Relaxed structures from a DFT study of N on O's site in a stack of monoclinic HfO2(010) between Pt(111) electrodes

They can include metastable forms and reference structures, such as a clean host or a free molecule. Learned potentials proposed many of the starting structures, and made any amorphous part.

A periodic cell (Hf56NO111Pt80), relaxed in r2SCAN:
248
Lattice="10.9768 0 0 3.1423 9.7328 0 -0.1696 0.1661 30.4492" pbc="T T T"
Pt 6.248 4.588 0.005
Pt 11.861 4.745 0
Pt 6.66 9.641 0.013
Pt 9.346 9.605 0.042
Pt 7.564 2.176 0.077
Pt 10.307 2.3 0.059
Pt 9.069 4.787 0.06
Pt 5.148 7.125 0.105
Pt 10.569 7.224 0.054
Pt 3.808 9.647 0.112
Pt 12.007 9.56 0.102
Pt 2.352 7.162 0.203
Pt 2.192 3.899 2.241
Pt 4.936 3.852 2.247
Pt 0.738 1.499 2.319
Pt 3.48 1.457 2.261
Pt 7.699 3.858 2.329
Pt 10.438 3.9 2.34
Pt 3.713 6.288 2.316
Pt 6.456 6.29 2.278
Pt 5.165 8.791 2.311
Pt 6.183 1.432 2.385
Pt 8.96 1.448 2.449
Pt 9.18 6.314 2.365
Pt 11.924 6.341 2.411
Pt 7.917 8.742 2.37
Pt 10.643 8.767 2.462
Pt 13.395 8.764 2.45
Pt 3.573 3.015 4.518
Pt 5.066 5.444 4.536
Pt 2.106 0.595 4.609
Pt 6.329 2.999 4.594
Pt 11.813 3.03 4.615
Pt 2.34 5.456 4.602
Pt 7.814 5.467 4.584
Pt 6.523 7.891 4.569
Pt 4.843 0.579 4.655
Pt 10.347 0.599 4.71
Pt 9.076 3.039 4.676
Pt 10.565 5.471 4.663
Pt 3.792 7.889 4.654
Pt 9.296 7.905 4.668
Pt 12.051 7.901 4.738
Pt 7.607 0.593 4.755
Pt 3.697 4.62 6.796
Pt 6.495 4.614 6.781
Pt 5.184 7.051 6.827
Pt 2.216 2.151 6.881
Pt 4.941 2.152 6.854
Pt 9.208 4.612 6.947
Pt 11.922 4.623 6.906
Pt 7.968 7.027 6.866
Pt 6.619 9.414 6.912
Pt 3.868 9.459 6.944
Pt 7.753 2.222 6.988
Pt 10.451 2.181 6.98
Pt 2.461 7.053 7.019
Pt 10.673 7.066 6.979
Pt 9.362 9.479 7.015
Pt 12.116 9.48 7.077
Pt 5.132 3.844 8.979
Pt 3.569 1.236 9.146
Pt 2.387 3.819 9.067
Pt 6.523 6.21 9.053
Pt 0.75 1.239 9.174
Pt 6.374 1.457 9.153
Pt 3.81 6.286 9.245
Pt 12.074 6.245 9.284
Pt 7.925 8.479 9.268
Pt 5.189 8.601 9.35
Pt 10.715 8.687 9.322
Pt 10.613 3.811 9.398
Pt 7.923 3.969 9.422
Pt 9.417 6.228 9.437
Pt 9.063 1.393 9.494
Pt 13.447 8.642 9.519
O 6.374 1.806 11.124
O 2.434 3.706 11.081
O 3.593 0.928 11.158
O 0.896 1.25 11.195
O 4.371 6.009 11.2
N 7.718 4.575 11.364
O 7.765 7.982 11.398
O 10.288 8.838 11.383
Hf 11.555 3.101 11.758
Hf 6.368 6.177 11.81
Hf 5.354 0.29 11.999
Hf 12.334 8.807 11.966
Hf 7.954 2.674 12.151
Hf 9.528 6.958 12.211
Hf 5.236 9.694 12.26
Hf 3.502 4.67 12.475
O 11.653 7.123 12.714
O 9.946 2.462 12.827
O 5.491 4.806 13.063
O 3.068 9.037 13.169
O 5.431 7.799 13.301
O 3.785 0.139 13.393
O 8.546 0.408 13.373
O 1.46 4.118 13.37
O 7.755 6.5 13.437
O 6.184 1.61 13.484
O 10.053 5.422 13.482
O 1.413 1.372 13.616
O 3.838 3.026 13.622
O 9.247 8.588 13.619
O 2.994 6.104 13.748
O 7.753 3.544 13.936
Hf 10.385 1.063 14.346
Hf 11.933 5.867 14.399
Hf 5.706 3.397 14.539
Hf 7.278 8.262 14.53
Hf 3.853 7.597 14.804
Hf 7.009 0.299 14.925
Hf 2.302 2.712 14.934
Hf 8.561 5.125 14.93
O 12.764 7.491 15.416
O 11.19 2.567 15.516
O 6.514 4.98 15.623
O 8.188 9.746 15.703
O 8.89 0.848 15.893
O 5.734 8.11 15.922
O 3.411 9.377 15.91
O 1.836 4.499 15.987
O 10.476 5.688 15.961
O 6.54 2.03 16.084
O 4.204 3.245 16.066
O 8.117 6.911 16.053
O 10.479 8.588 16.348
O 2.613 1.29 16.35
O 4.132 6.233 16.357
O 8.878 3.787 16.451
Hf 10.905 3.892 17.04
Hf 12.479 8.76 16.981
Hf 4.634 1.43 17.09
Hf 6.177 6.324 17.07
Hf 8.084 2.242 17.516
Hf 3.365 4.675 17.482
Hf 9.662 7.094 17.494
Hf 4.923 9.516 17.464
O 11.705 7.215 18.109
O 10.11 2.353 18.151
O 5.37 4.821 18.191
O 6.932 9.653 18.184
O 1.467 4.081 18.511
O 3.034 8.949 18.472
O 8.512 0.424 18.578
O 6.157 1.647 18.584
O 3.81 2.864 18.634
O 10.094 5.306 18.617
O 7.728 6.517 18.552
O 5.367 7.734 18.6
O 1.471 1.136 18.957
O 7.733 3.578 19.001
O 3.037 6.011 18.992
O 9.335 8.438 18.992
Hf 10.422 0.993 19.621
Hf 11.99 5.883 19.628
Hf 5.706 3.453 19.658
Hf 7.291 8.308 19.651
Hf 6.977 0.258 20.077
Hf 2.278 2.663 20.067
Hf 8.549 5.124 20.091
Hf 3.839 7.549 20.064
O 11.236 2.52 20.734
O 12.775 7.438 20.726
O 6.526 4.974 20.773
O 8.099 9.843 20.756
O 8.881 0.82 21.093
O 4.185 3.262 21.129
O 10.455 5.72 21.122
O 5.759 8.122 21.111
O 1.816 4.469 21.173
O 8.103 6.907 21.23
O 3.409 9.347 21.176
O 6.518 2.034 21.262
O 8.896 3.73 21.529
O 2.636 1.311 21.561
O 4.17 6.2 21.55
O 10.423 8.66 21.609
Hf 10.886 3.888 22.197
Hf 6.188 6.345 22.236
Hf 12.466 8.783 22.225
Hf 4.643 1.465 22.258
Hf 3.344 4.651 22.632
Hf 8.068 2.215 22.692
Hf 9.651 7.13 22.685
Hf 4.946 9.523 22.654
O 10.095 2.367 23.336
O 5.336 4.842 23.366
O 11.674 7.25 23.359
O 7.012 9.649 23.368
O 3.797 2.873 23.728
O 1.435 4.068 23.706
O 10.071 5.3 23.715
O 7.739 6.597 23.747
O 5.38 7.73 23.732
O 3.03 8.919 23.674
O 8.498 0.431 23.769
O 6.169 1.622 23.86
O 7.675 3.668 24.014
O 1.508 1.123 24.148
O 2.979 6.012 24.107
O 9.415 8.393 24.34
Hf 10.431 0.989 24.787
Hf 5.675 3.46 24.797
Hf 11.957 5.842 24.777
Hf 7.352 8.369 24.871
Hf 8.511 5.158 25.165
Hf 3.886 7.481 25.179
Hf 2.306 2.686 25.28
Hf 7.044 0.24 25.441
O 6.556 4.958 25.88
O 11.28 2.425 25.966
O 12.859 7.183 26.146
O 8.175 9.827 26.062
O 8.93 0.71 26.208
O 4.203 3.125 26.215
O 10.354 5.679 26.186
O 5.757 8.119 26.193
O 3.421 9.213 26.238
O 8.912 3.55 26.331
O 1.745 4.422 26.372
O 4.245 6.037 26.637
O 8.082 6.892 26.603
O 6.557 2.019 26.731
O 2.602 1.338 26.778
O 10.594 8.526 27.079
Hf 10.695 3.792 27.329
Hf 6.193 6.304 27.418
Hf 4.563 1.523 27.462
Hf 12.668 8.946 27.462
Hf 4.988 9.43 27.74
Hf 2.614 5.645 27.801
Hf 9.787 6.83 27.912
Hf 7.762 3.173 27.995
O 6.311 4.569 28.412
O 8.938 4.96 28.386
O 11.492 5.436 28.385
O 9.694 2.48 28.499
O 6.894 9.622 28.454
O 2.199 7.391 28.632
O 5.035 7.533 28.556
O 3.217 9.862 28.57
Pt 4.701 2.391 30.125
Pt 3.397 4.79 30.199
Pt 1.969 2.473 30.315
Pt 7.727 7.35 30.387

A periodic cell (Hf56NO111Pt80), relaxed in r2SCAN:
248
Lattice="10.9768 0 0 3.1423 9.7328 0 -0.1696 0.1661 30.4492" pbc="T T T"
Pt 6.248 4.596 0
Pt 10.565 7.232 0.046
Pt 9.344 9.612 0.042
Pt 6.663 9.656 0.006
Pt 7.564 2.182 0.067
Pt 10.305 2.31 0.057
Pt 9.069 4.797 0.058
Pt 5.142 7.131 0.109
Pt 11.999 9.564 0.08
Pt 3.799 9.655 0.117
Pt 2.347 7.169 0.198
Pt 2.178 3.899 2.236
Pt 4.92 3.854 2.24
Pt 3.465 1.45 2.252
Pt 0.723 1.492 2.325
Pt 7.685 3.857 2.332
Pt 10.423 3.893 2.337
Pt 3.697 6.294 2.325
Pt 6.439 6.285 2.291
Pt 5.145 8.781 2.326
Pt 6.171 1.433 2.378
Pt 8.942 1.443 2.446
Pt 9.163 6.31 2.367
Pt 11.907 6.342 2.405
Pt 7.896 8.737 2.372
Pt 13.379 8.769 2.442
Pt 10.629 8.762 2.468
Pt 3.555 3.014 4.512
Pt 2.08 0.587 4.614
Pt 4.816 0.575 4.639
Pt 6.31 2.999 4.592
Pt 11.79 3.02 4.61
Pt 2.318 5.445 4.597
Pt 5.039 5.45 4.556
Pt 7.786 5.454 4.596
Pt 6.487 7.881 4.588
Pt 10.321 0.58 4.726
Pt 9.059 3.022 4.679
Pt 10.544 5.467 4.651
Pt 3.763 7.882 4.689
Pt 9.273 7.897 4.675
Pt 12.019 7.888 4.742
Pt 7.582 0.592 4.76
Pt 4.927 2.154 6.84
Pt 3.676 4.614 6.808
Pt 6.474 4.592 6.813
Pt 2.19 2.153 6.87
Pt 9.176 4.61 6.94
Pt 11.886 4.615 6.892
Pt 5.198 7.025 6.912
Pt 7.931 7.028 6.862
Pt 6.599 9.424 6.91
Pt 7.747 2.223 7.015
Pt 10.425 2.169 6.997
Pt 10.612 7.035 7.03
Pt 2.441 7.051 6.99
Pt 3.862 9.455 6.976
Pt 9.353 9.485 7.003
Pt 12.1 9.468 7.081
Pt 2.353 3.823 9.046
Pt 5.102 3.82 9.017
Pt 3.538 1.271 9.139
Pt 6.539 6.207 9.114
Pt 0.742 1.236 9.204
Pt 6.341 1.425 9.168
Pt 3.829 6.286 9.235
Pt 12.099 6.269 9.245
Pt 7.971 8.56 9.237
Pt 10.772 8.724 9.337
Pt 10.547 3.809 9.35
Pt 5.218 8.616 9.422
Pt 9.433 6.265 9.508
Pt 13.489 8.633 9.519
Pt 9.045 1.334 9.633
Pt 7.844 3.743 9.614
N 7.845 5.509 10.546
O 6.325 1.822 11.144
O 2.365 3.768 11.066
O 3.575 1.023 11.178
O 0.887 1.354 11.248
O 4.242 6.183 11.25
O 7.749 8.094 11.433
O 10.3 8.875 11.422
Hf 11.475 3.213 11.713
Hf 6.217 6.431 11.844
Hf 12.373 8.78 11.906
Hf 5.302 0.302 11.988
Hf 9.514 7.025 12.207
Hf 5.243 9.776 12.226
Hf 7.982 2.254 12.278
Hf 3.5 4.687 12.411
O 11.665 7.127 12.709
O 9.997 2.477 12.903
O 5.557 4.782 12.854
O 3.037 9.03 13.183
O 8.544 0.48 13.307
O 5.433 7.833 13.269
O 3.795 0.166 13.414
O 1.461 4.113 13.368
O 10.044 5.42 13.402
O 7.737 6.521 13.402
O 6.232 1.588 13.488
O 3.873 3.058 13.58
O 1.455 1.305 13.705
O 7.748 3.621 13.697
O 9.263 8.588 13.655
O 3.032 6.07 13.768
Hf 10.442 1.063 14.368
Hf 11.942 5.867 14.371
Hf 5.729 3.424 14.451
Hf 7.297 8.283 14.535
Hf 3.842 7.603 14.805
Hf 2.333 2.725 14.919
Hf 8.57 5.122 14.858
Hf 7.006 0.27 14.962
O 12.775 7.488 15.405
O 11.234 2.552 15.541
O 6.514 4.992 15.529
O 8.212 9.742 15.724
O 8.898 0.824 15.864
O 10.476 5.681 15.907
O 5.745 8.111 15.896
O 3.421 9.367 15.928
O 6.558 2.055 16.038
O 4.226 3.261 16.02
O 1.847 4.508 15.979
O 8.13 6.89 16.022
O 2.642 1.304 16.349
O 8.882 3.761 16.359
O 4.147 6.244 16.35
O 10.495 8.57 16.352
Hf 10.917 3.902 17.021
Hf 6.19 6.317 17.041
Hf 12.497 8.753 16.99
Hf 4.647 1.462 17.08
Hf 8.096 2.251 17.494
Hf 3.377 4.679 17.465
Hf 9.665 7.077 17.484
Hf 4.947 9.526 17.461
O 10.11 2.367 18.132
O 5.398 4.808 18.147
O 11.718 7.196 18.09
O 6.95 9.668 18.175
O 1.478 4.082 18.494
O 7.739 6.519 18.523
O 3.049 8.95 18.472
O 8.525 0.425 18.551
O 6.178 1.654 18.556
O 3.825 2.872 18.611
O 10.098 5.298 18.587
O 5.387 7.732 18.572
O 1.48 1.146 18.941
O 7.749 3.589 18.967
O 3.06 6.006 18.979
O 9.351 8.432 18.973
Hf 10.433 1.002 19.61
Hf 5.723 3.456 19.645
Hf 12.007 5.878 19.621
Hf 7.305 8.31 19.635
Hf 6.99 0.256 20.063
Hf 2.292 2.668 20.059
Hf 8.562 5.125 20.081
Hf 3.856 7.553 20.054
O 4.973 0.112 20.736
O 11.248 2.527 20.718
O 6.536 4.981 20.747
O 12.791 7.437 20.708
O 8.891 0.821 21.071
O 4.197 3.264 21.108
O 10.466 5.718 21.097
O 5.77 8.125 21.089
O 6.532 2.038 21.236
O 1.829 4.471 21.159
O 8.115 6.909 21.21
O 3.42 9.352 21.163
O 2.647 1.312 21.544
O 8.904 3.731 21.51
O 4.181 6.203 21.538
O 10.436 8.66 21.589
Hf 4.655 1.467 22.247
Hf 10.895 3.892 22.192
Hf 6.197 6.35 22.227
Hf 12.48 8.785 22.215
Hf 3.356 4.656 22.627
Hf 4.957 9.526 22.649
Hf 8.076 2.216 22.684
Hf 9.661 7.136 22.678
O 10.104 2.367 23.319
O 5.351 4.838 23.344
O 11.686 7.249 23.337
O 7.023 9.649 23.35
O 3.807 2.875 23.712
O 1.446 4.074 23.691
O 10.08 5.305 23.696
O 7.75 6.601 23.729
O 5.388 7.731 23.717
O 3.041 8.923 23.662
O 8.509 0.431 23.753
O 6.179 1.626 23.836
O 7.688 3.669 24.001
O 1.519 1.128 24.136
O 2.995 6.014 24.098
O 9.425 8.397 24.324
Hf 10.442 0.991 24.781
Hf 5.688 3.46 24.789
Hf 11.97 5.849 24.773
Hf 7.361 8.37 24.865
Hf 8.52 5.164 25.159
Hf 3.892 7.487 25.181
Hf 2.315 2.691 25.274
Hf 7.055 0.238 25.441
O 6.561 4.968 25.861
O 11.288 2.435 25.951
O 8.183 9.833 26.045
O 12.866 7.198 26.124
O 8.939 0.717 26.196
O 4.212 3.13 26.2
O 10.361 5.687 26.169
O 5.762 8.125 26.181
O 3.429 9.223 26.233
O 8.917 3.556 26.32
O 1.755 4.43 26.359
O 4.249 6.044 26.635
O 8.088 6.9 26.586
O 6.566 2.025 26.715
O 2.61 1.345 26.77
O 10.599 8.535 27.065
Hf 10.7 3.8 27.32
Hf 6.2 6.309 27.414
Hf 4.57 1.529 27.456
Hf 12.677 8.964 27.471
Hf 5.001 9.434 27.74
Hf 2.619 5.647 27.804
Hf 9.797 6.835 27.91
Hf 7.769 3.18 27.994
O 6.315 4.574 28.4
O 8.94 4.97 28.372
O 11.495 5.447 28.369
O 6.909 9.624 28.441
O 9.703 2.49 28.489
O 2.209 7.397 28.617
O 5.05 7.54 28.553
O 3.232 9.873 28.566
Pt 4.701 2.4 30.108
Pt 3.398 4.795 30.193
Pt 1.967 2.479 30.31
Pt 11.693 4.917 30.445
Pt 7.72 7.356 30.394

A periodic cell (Hf56NO111Pt80), relaxed in r2SCAN:
248
Lattice="10.9768 0 0 3.1423 9.7328 0 -0.1696 0.1661 30.4492" pbc="T T T"
Pt 7.527 2.154 0.043
Pt 10.269 2.286 0.046
Pt 11.828 4.731 -0.002
Pt 9.04 4.777 0.044
Pt 10.537 7.207 0.047
Pt 6.63 9.63 -0.001
Pt 9.309 9.583 0.039
Pt 5.109 7.11 0.094
Pt 11.968 9.538 0.092
Pt 3.777 9.634 0.103
Pt 2.325 7.15 0.192
Pt 4.892 3.819 2.231
Pt 2.153 3.873 2.246
Pt 3.428 1.421 2.255
Pt 0.686 1.471 2.314
Pt 7.661 3.833 2.298
Pt 10.402 3.881 2.321
Pt 3.672 6.261 2.301
Pt 6.415 6.264 2.274
Pt 5.114 8.759 2.304
Pt 6.133 1.393 2.363
Pt 8.906 1.411 2.416
Pt 9.141 6.295 2.365
Pt 11.877 6.315 2.417
Pt 7.864 8.712 2.38
Pt 13.344 8.725 2.435
Pt 10.587 8.726 2.479
Pt 3.522 2.975 4.511
Pt 6.275 2.963 4.549
Pt 5.008 5.412 4.522
Pt 2.04 0.553 4.596
Pt 9.031 3.015 4.615
Pt 11.762 3 4.611
Pt 2.295 5.418 4.603
Pt 7.765 5.452 4.564
Pt 3.72 7.844 4.648
Pt 6.458 7.857 4.577
Pt 4.782 0.533 4.659
Pt 7.532 0.533 4.735
Pt 10.27 0.549 4.674
Pt 10.535 5.456 4.673
Pt 9.239 7.868 4.727
Pt 11.972 7.843 4.769
Pt 6.428 4.57 6.734
Pt 4.892 2.104 6.839
Pt 3.647 4.579 6.797
Pt 5.109 7.001 6.835
Pt 2.171 2.106 6.868
Pt 7.672 2.11 6.867
Pt 10.394 2.138 6.925
Pt 9.177 4.601 6.869
Pt 11.869 4.562 6.933
Pt 7.872 7.01 6.896
Pt 3.791 9.397 6.915
Pt 6.546 9.386 6.923
Pt 2.363 6.975 7.024
Pt 10.546 6.986 7.135
Pt 12.041 9.381 7.054
Pt 9.295 9.454 7.1
Pt 5.051 3.743 8.982
Pt 7.784 3.692 9.038
Pt 0.745 1.174 9.118
Pt 2.315 3.756 9.069
Pt 6.457 6.102 9.073
Pt 3.59 1.207 9.155
Pt 3.756 6.236 9.237
Pt 6.369 1.351 9.284
Pt 11.974 6.128 9.333
Pt 7.893 8.413 9.311
Pt 9.061 1.274 9.355
Pt 10.64 8.55 9.385
Pt 5.179 8.551 9.353
Pt 10.516 3.655 9.465
Pt 9.203 5.982 9.518
Pt 13.397 8.564 9.492
O 0.912 1.162 11.124
O 2.485 3.692 11.073
O 3.675 1.025 11.177
O 4.336 6.198 11.209
O 6.673 1.971 11.275
N 8.295 5.351 11.325
O 7.742 8.145 11.437
O 10.31 8.872 11.415
Hf 11.687 2.995 11.826
Hf 8.256 3.232 11.79
Hf 6.357 6.407 11.825
Hf 5.462 0.435 12.043
Hf 12.351 8.81 12
Hf 9.488 6.98 12.249
Hf 5.319 9.72 12.215
Hf 3.547 4.757 12.399
O 9.932 2.488 12.743
O 11.702 7.116 12.7
O 5.604 4.784 12.82
O 3.13 9.082 13.17
O 5.463 7.837 13.257
O 3.788 0.218 13.425
O 1.494 4.172 13.36
O 8.597 0.325 13.475
O 1.418 1.516 13.471
O 10.073 5.493 13.546
O 7.736 6.594 13.505
O 6.061 1.564 13.637
O 3.882 3.141 13.58
O 9.263 8.643 13.642
O 7.776 3.667 13.701
O 3.064 6.122 13.756
Hf 10.39 1.079 14.339
Hf 5.763 3.425 14.433
Hf 11.967 5.899 14.405
Hf 7.328 8.356 14.562
Hf 3.881 7.638 14.798
Hf 7.053 0.333 14.949
Hf 2.355 2.768 14.901
Hf 8.563 5.159 14.924
O 12.814 7.515 15.418
O 11.23 2.595 15.481
O 6.524 5.001 15.565
O 8.24 9.739 15.79
O 8.932 0.894 15.925
O 5.751 8.142 15.906
O 3.439 9.431 15.883
O 4.238 3.276 16.019
O 1.872 4.522 15.973
O 10.515 5.714 15.984
O 6.583 2.098 16.078
O 8.136 6.921 16.074
O 2.645 1.315 16.299
O 10.526 8.597 16.349
O 8.9 3.793 16.4
O 4.165 6.268 16.353
Hf 10.932 3.911 17.018
Hf 6.204 6.344 17.047
Hf 12.509 8.788 16.982
Hf 4.668 1.487 17.073
Hf 4.958 9.559 17.449
Hf 8.108 2.27 17.511
Hf 3.4 4.701 17.461
Hf 9.692 7.114 17.492
O 10.132 2.393 18.147
O 11.737 7.247 18.119
O 5.408 4.839 18.167
O 6.941 9.716 18.194
O 1.493 4.108 18.492
O 3.068 8.979 18.458
O 8.539 0.45 18.578
O 6.184 1.675 18.578
O 3.836 2.9 18.616
O 10.118 5.327 18.613
O 7.746 6.542 18.555
O 5.397 7.764 18.577
O 1.486 1.181 18.931
O 7.758 3.613 18.99
O 3.069 6.03 18.979
O 9.352 8.469 18.981
Hf 10.443 1.022 19.609
Hf 5.734 3.481 19.647
Hf 12.016 5.902 19.616
Hf 7.311 8.341 19.63
Hf 3.867 7.573 20.046
Hf 6.999 0.282 20.068
Hf 2.302 2.693 20.051
Hf 8.573 5.155 20.082
O 11.26 2.543 20.727
O 12.806 7.454 20.718
O 4.982 0.13 20.754
O 6.546 4.995 20.768
O 8.903 0.844 21.087
O 4.207 3.284 21.116
O 10.479 5.743 21.115
O 5.779 8.144 21.095
O 1.839 4.491 21.161
O 8.122 6.932 21.226
O 3.432 9.372 21.159
O 6.539 2.058 21.252
O 2.656 1.332 21.542
O 8.917 3.753 21.519
O 4.193 6.221 21.537
O 10.448 8.677 21.594
Hf 4.661 1.486 22.244
Hf 10.904 3.909 22.185
Hf 6.207 6.367 22.224
Hf 12.487 8.801 22.209
Hf 3.365 4.673 22.619
Hf 4.965 9.546 22.637
Hf 8.088 2.238 22.679
Hf 9.669 7.152 22.674
O 10.111 2.391 23.329
O 5.352 4.868 23.364
O 11.691 7.273 23.353
O 7.026 9.673 23.359
O 3.812 2.895 23.717
O 1.451 4.086 23.695
O 10.087 5.322 23.706
O 7.752 6.613 23.742
O 5.398 7.754 23.721
O 3.047 8.937 23.66
O 8.513 0.452 23.756
O 6.182 1.64 23.852
O 7.685 3.689 24.002
O 1.521 1.143 24.133
O 2.99 6.032 24.092
O 9.424 8.415 24.326
Hf 10.444 1.003 24.77
Hf 5.686 3.476 24.788
Hf 11.97 5.857 24.762
Hf 7.361 8.386 24.857
Hf 8.524 5.175 25.154
Hf 3.903 7.496 25.163
Hf 2.319 2.7 25.269
Hf 7.054 0.261 25.423
O 6.575 4.959 25.889
O 11.294 2.433 25.959
O 12.873 7.194 26.136
O 8.184 9.838 26.053
O 8.94 0.721 26.192
O 4.212 3.131 26.205
O 10.367 5.689 26.178
O 5.768 8.127 26.187
O 3.432 9.224 26.223
O 8.922 3.561 26.316
O 1.755 4.436 26.361
O 4.256 6.045 26.62
O 8.093 6.907 26.593
O 6.563 2.032 26.716
O 2.608 1.347 26.77
O 10.601 8.538 27.064
Hf 10.699 3.793 27.317
Hf 6.203 6.317 27.413
Hf 12.674 8.953 27.44
Hf 4.567 1.527 27.451
Hf 4.991 9.437 27.731
Hf 2.62 5.66 27.783
Hf 9.8 6.84 27.892
Hf 7.757 3.195 27.976
O 6.289 4.576 28.407
O 8.923 4.979 28.373
O 11.492 5.426 28.382
O 6.897 9.618 28.442
O 9.684 2.489 28.484
O 5.018 7.533 28.544
O 13.138 7.393 28.622
O 3.214 9.861 28.558
Pt 4.667 2.382 30.124
Pt 3.365 4.782 30.19
Pt 1.935 2.462 30.32
Pt 6.054 4.739 30.445
Pt 7.69 7.338 30.388
